Relaxed surfaces of RhLu7Ge4O20 (P1)

Miller indices refer to the conventional cell with roughly a = 8.0 Å, b = 6.7 Å, c = 10.2 Å, alpha = 90.0°, beta = 118.4°, gamma = 65.4°. A slab's termination, or an adsorbate's site, needn't be the most stable one. Unless it was free, the lattice is the bulk crystal's, which may come from another functional.

A (010) slab (8 Ge, 14 Lu, 40 O and 2 Rh atoms), relaxed in r2SCAN with the first 23 atoms held:
64
Lattice="8.057 0 0 3.0351 8.8536 0 0 0 26.2883" pbc="T T F"
Lu 6.834 4.414 11.383
O 7.283 8.774 11.386
Ge 2.028 2.997 11.467
Lu 3.348 6.282 11.825
Lu 8.033 0.733 11.879
O 6.142 2.107 12.01
O 2.071 4.532 12.292
O 9.842 7.789 12.32
Ge 8.138 7.8 12.566
O 7.378 6.246 12.701
O 1.724 1.895 12.804
O 6.221 4.244 13.484
O 4.071 8.367 13.563
Ge 5.698 2.613 13.684
O 3.66 5.667 13.964
O 4.034 2.436 14.111
O 7.704 8.45 14.144
Lu 2.411 3.897 14.439
Lu 2.702 0.673 14.521
O 6.824 1.748 14.713
Ge 3.758 7.176 14.81
Lu 6.945 5.788 14.869
O 8.693 4.648 15.372
O 3.489 3.184 7.632
O 9.443 7.149 7.868
O 8.698 4.234 8.071
O 1.3 1.124 8.249
O 4.842 6.713 8.335
Ge 2.912 1.814 8.443
Lu 7.73 2.537 8.724
O 4.011 0.513 8.844
Ge 9.032 5.761 8.802
Lu 3.129 7.966 8.751
Lu 4.341 4.722 8.928
O 5.897 3.251 9.509
O 2.541 5.736 9.768
O 6.952 0.692 9.858
O 7.692 5.97 9.947
Lu 6.118 7.476 9.887
Rh 5.126 1.459 10.336
O 3.24 2.573 10.272
O 8.493 2.88 10.709
O 4.13 8.125 10.718
O 5.099 5.51 10.876
O 5.367 7.302 15.563
O 1.619 2.115 15.682
Lu 5.693 0.169 15.965
O 10.662 7.613 16.066
Rh 7.88 2.925 16.249
O 6.155 4.158 16.333
O 3.237 4.527 16.463
O 3.745 0.675 16.595
O 7.923 6.957 16.646
O 7.122 1.185 17.324
Lu 9.538 5.637 17.284
Ge 4.784 4.374 17.449
Lu 6.101 7.589 17.568
Lu 2.49 2.233 17.652
O 8.905 3.677 17.849
Ge 10.996 8.604 17.878
O 1.545 0.198 18.236
O 5.055 5.923 18.186
O 4.267 3.055 18.432
O 10.114 7.359 18.623

A (10-2) slab (12 Ge, 21 Lu, 60 O and 3 Rh atoms), relaxed in r2SCAN with the first 42 atoms held:
96
Lattice="6.6325 0 0 0.1253 12.6126 0 0 0 30.026" pbc="T T F"
O 0.251 6.168 11.793
O 3.567 12.4 11.929
O 4.584 9.674 12.297
O 5.675 3.46 12.405
O 1.217 11.113 12.62
O 3.223 2.097 12.688
O 2.481 4.906 12.674
Lu 1.656 0.629 13.149
O 0.123 8.378 13.141
Lu 1.91 7.021 13.176
Ge 2.831 3.5 13.612
O 4.184 7.195 13.628
O 6.003 1.074 13.718
Ge 0.839 9.859 13.746
O 1.426 2.739 14.45
Rh 6.016 3.039 14.478
Lu 4.469 9.298 14.489
O 2.221 9.1 14.554
O 4.02 3.73 14.879
O 6.357 10.429 14.945
O 6.249 5.007 15.038
O 3.975 11.395 15.01
O 2.16 6.175 15.272
O 1.391 0.088 15.443
Lu 4.315 5.989 15.413
Lu 5.877 12.523 15.498
Ge 0.805 5.551 16.206
O 6.186 2.101 16.279
O 4.135 8.116 16.271
Ge 2.898 11.953 16.26
Lu 1.798 2.232 16.705
O 3.59 0.805 16.793
Lu 1.913 8.584 16.798
O 0.274 7.037 16.93
O 1.29 4.311 17.297
O 2.507 10.71 17.406
O 4.556 5.75 17.621
O 6.687 9.346 17.689
O 5.945 12.156 17.674
O 3.462 3.015 18.141
Lu 5.121 7.879 18.15
Lu 5.249 1.658 18.177
O 6.14 7.402 7.473
O 3.906 1.194 7.613
O 4.874 4.055 7.708
O 5.446 10.296 7.71
Lu 4.763 6.051 8.306
Lu 5.404 12.304 8.252
Ge 6.028 8.839 8.415
Ge 4.226 2.663 8.484
O 0.673 0.047 8.65
O 2.739 6.532 8.759
Lu 0.972 2 9.512
O 2.852 3.163 9.48
Rh 2.751 8.426 9.546
O 0.753 9.182 9.527
O 4.782 8.169 9.609
O 5.397 1.956 9.669
O 2.965 10.407 10.039
O 0.558 4.119 10.051
Lu 2.423 5.225 10.414
Lu 1.029 11.347 10.354
O 5.498 11.64 10.352
O 4.69 5.446 10.489
Ge 4.137 10.931 11.219
O 0.731 0.906 11.273
Ge 6.09 4.689 11.264
O 2.828 7.434 11.255
Lu 5.114 7.578 11.72
Lu 5.08 1.332 11.776
O 0.945 1.783 18.614
Ge 6.362 10.768 18.598
Ge 4.158 4.513 18.763
O 2.771 8.363 18.76
O 4.929 9.973 19.399
O 5.575 3.695 19.485
Lu 1.217 3.946 19.5
Rh 2.892 10.321 19.555
O 0.907 10.983 19.881
O 3.058 5.081 19.991
O 0.658 6.022 20.032
O 5.555 0.831 20.224
Lu 1.091 0.686 20.368
O 4.736 7.286 20.375
O 3.138 12.234 20.405
Lu 2.464 7.335 20.546
O 0.863 2.642 21.238
Ge 6.08 6.467 21.236
O 3.109 9.304 21.32
Ge 4.4 0.13 21.409
Lu 5.227 9.444 21.48
Lu 5.488 3.085 21.609
O 0.231 7.931 21.845
O 5.559 5.122 22.175
O 5.324 11.411 22.154
O 4.082 1.604 22.268

A (110) slab (8 Ge, 14 Lu, 40 O and 2 Rh atoms), relaxed in r2SCAN with the first 25 atoms held:
64
Lattice="8.0383 0 0 3.1456 8.9256 0 0 0 25.9155" pbc="T T F"
O 3.187 0.562 10.798
Lu 1.351 1.609 11.265
Ge 6.196 3.036 11.348
O 4.103 6.065 11.282
Lu 8.304 5.339 11.633
Lu 8.193 8.76 11.613
O 2.164 3.929 11.824
O 9.627 7.118 12.1
O 6.397 4.47 12.285
O 6.343 1.626 12.378
Ge 3.281 7.057 12.442
O 4.185 8.557 12.465
O 1.624 1.927 13.519
Ge 2.604 3.386 13.45
O 7.376 6.341 13.509
O 4.677 0.222 13.748
O 4.306 3.306 13.777
O 3.724 6.528 14.074
Lu 5.59 5.152 14.211
Rh 5.737 1.851 14.428
O 1.757 4.421 14.568
Ge 7.7 7.633 14.622
Lu 4.381 8.877 14.678
O 7.414 0.947 15.153
O 6.58 3.58 15.286
O 4.543 2.962 7.473
O 7.632 1.88 7.889
O 9.819 7.919 7.864
O 7.094 4.708 7.986
Ge 5.457 4.182 8.216
O 6.538 8.231 8.251
Lu 8.127 6.809 8.446
Ge 7.236 0.389 8.721
Rh 8.513 3.445 8.747
O 4.612 5.647 8.682
Lu 3.862 1.318 8.796
O 2.191 2.591 9.397
O 9.257 5.256 9.53
O 0.527 0.056 9.837
O 5.778 0.67 9.758
Lu 5.304 7.519 9.884
O 5.064 3.305 10.021
Lu 3.147 4.583 9.979
O 7.359 6.916 10.516
O 7.849 3.172 10.59
O 6.084 7.581 15.372
Lu 2.693 5.894 15.896
O 8.818 7.287 15.941
Lu 8.563 2.966 16.002
O 2.101 1.491 16.157
O 5.05 1.509 16.319
O 4.662 5.271 16.362
O 3.55 7.869 16.622
Lu 6.757 0.239 17.144
O 9.282 4.802 17.174
Ge 3.467 1.443 17.263
Lu 5.675 3.581 17.363
Lu 5.423 7.211 17.353
O 7.361 2.254 17.655
Ge 8.454 6.187 17.817
O 6.577 8.823 18.034
O 6.814 5.67 18.05
O 3.845 2.861 18.171
O 9.36 7.423 18.528

A (10-1) slab (8 Ge, 14 Lu, 40 O and 2 Rh atoms), relaxed in r2SCAN with the first 30 atoms held:
64
Lattice="6.6325 0 0 -3.1682 8.8068 0 0 0 30.1626" pbc="T T F"
O -0.446 6.738 12.181
Lu 1.798 7.087 12.457
O 1.391 4.606 12.636
Lu -0.88 4.491 12.781
Ge 0.714 1.303 12.852
O 3.85 3.285 13.02
O 3.462 8.548 13.194
O 3.59 5.963 13.34
O -0.401 2.453 13.515
Ge 2.772 4.455 13.732
Lu 4.343 1.263 13.782
O 2.096 1.137 13.948
Lu -1.383 7.451 13.994
O 0.89 7.85 14.267
O -0.813 5.424 14.781
O 2.382 4.082 15.381
O 4.01 1.302 15.921
Lu 1.787 1.987 16.088
O -1.133 7.944 16.2
O -0.071 3.12 16.389
Ge -0.462 4.799 16.352
Lu 1.021 7.87 16.421
O 2.956 6.85 16.67
O 0.148 0.788 17.075
Rh 2.723 4.912 17.327
O 0.727 5.708 17.264
Ge -2.489 7.961 17.324
O 4.765 4.649 17.474
Lu 4.995 2.174 17.601
O 2.71 2.863 17.817
O 3.258 7.771 8.095
O 0.428 2.861 8.732
O 3.25 4.834 8.894
Lu 4.957 3.427 9.129
Lu 0.481 0.723 9.231
O 5.044 1.2 9.191
Ge 2.96 6.537 9.241
O -0.649 8.603 9.628
Lu 1.512 3.875 10.239
O 1.403 6.295 10.178
Ge 3.718 0.899 10.282
O 3.262 2.595 10.25
Rh -0.701 6.679 10.27
O -0.728 4.589 10.615
O 3.957 7.104 10.609
O 0.905 1.726 11.181
O 4.325 0.313 11.788
O 4.119 0.201 18.335
O -2.225 7.652 18.99
O 2.706 5.184 19.34
O 0.063 2.073 19.48
Lu 2.197 2.955 19.846
Lu -1.802 5.624 19.831
Ge 0.437 8.526 19.921
O -0.027 6.834 20.13
O 4.489 3.452 20.494
O 2.478 0.89 20.559
O 1.851 8.292 20.908
Lu -2.719 8.749 20.917
Ge -0.56 2.819 20.988
Lu 1.809 6.079 21.008
O 0.652 4.176 21.058
O 3.856 6.603 21.44
O -0.176 1.629 22.155
